Relaxed crystal structures

Gd2CuP2 (P63/mmc), relaxed in r2SCAN:
{"group": "P6_3/mmc", "cell": {"a": 3.993, "c": 14.459}, "sites": [["Gd", "4f", "1/3", "2/3", 0.6104], ["Cu", "2b", 0, 0, 0.25], ["P", "2a", 0, 0, 0], ["P", "2c", "1/3", "2/3", 0.25]]}

GdZn3P3 (P63/mmc), relaxed in r2SCAN:
{"group": "P6_3/mmc", "cell": {"a": 3.985, "c": 19.83}, "sites": [["Gd", "2a", 0, 0, 0], ["Zn", "4f", "1/3", "2/3", 0.1292], ["Zn", "2d", "1/3", "2/3", 0.75], ["P", "4f", "1/3", "2/3", 0.5856], ["P", "2c", "1/3", "2/3", 0.25]]}

GdCuZnP2 (P3m1), relaxed in r2SCAN:
{"group": "P3m1", "cell": {"a": 3.97, "c": 6.572}, "sites": [["Gd", "1a", 0, 0, 0], ["P", "1b", "1/3", "2/3", 0.2738], ["P", "1c", "2/3", "1/3", 0.7555], ["Cu", "1b", "1/3", "2/3", 0.6547], ["Zn", "1c", "2/3", "1/3", 0.391]]}

GdCuZn2P3 (P63/mmc), relaxed in r2SCAN:
{"group": "P6_3/mmc", "cell": {"a": 3.914, "c": 19.965}, "sites": [["Gd", "2a", 0, 0, 0], ["Zn", "4f", "1/3", "2/3", 0.1305], ["Cu", "2d", "1/3", "2/3", 0.75], ["P", "4f", "1/3", "2/3", 0.5862], ["P", "2c", "1/3", "2/3", 0.25]]}

GdSn5P4 (R-3m), relaxed in r2SCAN:
{"group": "R-3m", "cell": {"a": 3.968, "c": 53.595}, "sites": [["Gd", "3a", 0, 0, 0], ["P", "6c", 0, 0, 0.301], ["Sn", "6c", 0, 0, 0.394], ["Sn", "6c", 0, 0, 0.1067], ["P", "6c", 0, 0, 0.2], ["Sn", "3b", 0, 0, 0.5]]}

Gd2Cu6P5 (I4/mmm), relaxed in r2SCAN:
{"group": "I4/mmm", "cell": {"a": 3.802, "c": 27.564}, "sites": [["Gd", "4e", 0, 0, 0.151], ["Cu", "8g", 0, 0.5, 0.0511], ["Cu", "4d", 0, 0.5, 0.25], ["P", "2a", 0, 0, 0], ["P", "4e", 0, 0, 0.4003], ["P", "4e", 0, 0, 0.3007]]}

Ca2Cu6P5 (I4/mmm), no spin, relaxed in r2SCAN:
{"group": "I4/mmm", "cell": {"a": 3.985, "c": 24.502}, "sites": [["Ca", "4e", 0, 0, 0.149], ["Cu", "8g", 0, 0.5, 0.0536], ["Cu", "4d", 0, 0.5, 0.25], ["P", "2a", 0, 0, 0], ["P", "4e", 0, 0, 0.3944], ["P", "4e", 0, 0, 0.3024]]}

Gd2Cu10P7 (R-3m), relaxed in r2SCAN:
{"group": "R-3m", "cell": {"a": 3.86, "c": 69.099}, "sites": [["Gd", "6c", 0, 0, 0.3577], ["P", "3a", 0, 0, 0], ["P", "6c", 0, 0, 0.281], ["P", "6c", 0, 0, 0.4321], ["P", "6c", 0, 0, 0.1442], ["Cu", "6c", 0, 0, 0.3986], ["Cu", "6c", 0, 0, 0.2473], ["Cu", "6c", 0, 0, 0.1098], ["Cu", "6c", 0, 0, 0.4659], ["Cu", "6c", 0, 0, 0.1783]]}

Gd2Cu10P7 (P-3m1), relaxed in r2SCAN:
{"group": "P-3m1", "cell": {"a": 3.896, "c": 22.314}, "sites": [["Gd", "2d", "2/3", "1/3", 0.0762], ["P", "1a", 0, 0, 0], ["P", "2d", "1/3", "2/3", 0.1541], ["P", "2c", 0, 0, 0.2907], ["P", "2d", "2/3", "1/3", 0.4303], ["Cu", "2c", 0, 0, 0.182], ["Cu", "2d", "1/3", "2/3", 0.2569], ["Cu", "2d", "2/3", "1/3", 0.325], ["Cu", "2c", 0, 0, 0.3961], ["Cu", "2d", "1/3", "2/3", 0.4642]]}

Gd2Cu4Ga5P9 (R3m), relaxed in r2SCAN:
{"group": "R3m", "cell": {"a": 3.874, "c": 86.985}, "sites": [["Gd", "3a", 0, 0, 0.3531], ["Gd", "3a", 0, 0, 0.6469], ["Cu", "3a", 0, 0, 0.048], ["Cu", "3a", 0, 0, 0.7314], ["Cu", "3a", 0, 0, 0.2667], ["Cu", "3a", 0, 0, 0.9522], ["Ga", "3a", 0, 0, 0.4208], ["Ga", "3a", 0, 0, 0.7902], ["Ga", "3a", 0, 0, 0.1596], ["Ga", "3a", 0, 0, 0.5291], ["Ga", "3a", 0, 0, 0.8985], ["P", "3a", 0, 0, -0.0002], ["P", "3a", 0, 0, 0.7058], ["P", "3a", 0, 0, 0.0763], ["P", "3a", 0, 0, 0.4478], ["P", "3a", 0, 0, 0.8172], ["P", "3a", 0, 0, 0.1866], ["P", "3a", 0, 0, 0.5561], ["P", "3a", 0, 0, 0.9254], ["P", "3a", 0, 0, 0.2935]]}

GdCu (Pm-3m), relaxed in r2SCAN:
{"group": "Pm-3m", "cell": {"a": 3.49}, "sites": [["Gd", "1a", 0, 0, 0], ["Cu", "1b", 0.5, 0.5, 0.5]]}

Li15Gd2Cu3 (P4/mmm), relaxed in r2SCAN:
{"group": "P4/mmm", "cell": {"a": 3.434, "c": 34.154}, "sites": [["Gd", "2h", 0.5, 0.5, 0.0518], ["Cu", "1a", 0, 0, 0], ["Cu", "2g", 0, 0, 0.1016], ["Li", "2h", 0.5, 0.5, 0.1392], ["Li", "2g", 0, 0, 0.1841], ["Li", "2h", 0.5, 0.5, 0.2381], ["Li", "2g", 0, 0, 0.2904], ["Li", "2h", 0.5, 0.5, 0.3428], ["Li", "2g", 0, 0, 0.3953], ["Li", "2h", 0.5, 0.5, 0.4473], ["Li", "1b", 0, 0, 0.5]]}

Li8GdCu (P4mm), relaxed in r2SCAN:
{"group": "P4mm", "cell": {"a": 3.462, "c": 34.665}, "sites": [["Gd", "1b", 0.5, 0.5, 0], ["Gd", "1b", 0.5, 0.5, 0.1003], ["Cu", "1a", 0, 0, 0.0499], ["Cu", "1a", 0, 0, 0.1493], ["Li", "1b", 0.5, 0.5, 0.1862], ["Li", "1a", 0, 0, 0.2289], ["Li", "1b", 0.5, 0.5, 0.2815], ["Li", "1a", 0, 0, 0.3318], ["Li", "1b", 0.5, 0.5, 0.382], ["Li", "1a", 0, 0, 0.4323], ["Li", "1b", 0.5, 0.5, 0.4824], ["Li", "1a", 0, 0, 0.5327], ["Li", "1b", 0.5, 0.5, 0.5826], ["Li", "1a", 0, 0, 0.633], ["Li", "1b", 0.5, 0.5, 0.6832], ["Li", "1a", 0, 0, 0.7335], ["Li", "1b", 0.5, 0.5, 0.7838], ["Li", "1a", 0, 0, 0.8336], ["Li", "1b", 0.5, 0.5, 0.885], ["Li", "1a", 0, 0, 0.9315]]}

Li8GdCu (Pmma), relaxed in r2SCAN:
{"group": "Pmma", "cell": {"a": 4.729, "b": 3.321, "c": 27.026}, "sites": [["Gd", "2f", 0.25, 0.5, 0.944], ["Cu", "2e", 0.25, 0, 0.029], ["Li", "2e", 0.25, 0, 0.1328], ["Li", "2f", 0.25, 0.5, 0.8207], ["Li", "2f", 0.25, 0.5, 0.2443], ["Li", "2e", 0.25, 0, 0.7249], ["Li", "2e", 0.25, 0, 0.3439], ["Li", "2f", 0.25, 0.5, 0.6311], ["Li", "2f", 0.25, 0.5, 0.4405], ["Li", "2e", 0.25, 0, 0.5362]]}

Li8GdCu (P4/mmm), relaxed in r2SCAN:
{"group": "P4/mmm", "cell": {"a": 3.444, "c": 34.839}, "sites": [["Gd", "2h", 0.5, 0.5, 0.0489], ["Cu", "1a", 0, 0, 0], ["Cu", "1b", 0, 0, 0.5], ["Li", "2g", 0, 0, 0.118], ["Li", "2h", 0.5, 0.5, 0.1652], ["Li", "2g", 0, 0, 0.2164], ["Li", "2h", 0.5, 0.5, 0.267], ["Li", "2g", 0, 0, 0.3175], ["Li", "2h", 0.5, 0.5, 0.368], ["Li", "2g", 0, 0, 0.4199], ["Li", "2h", 0.5, 0.5, 0.4645]]}
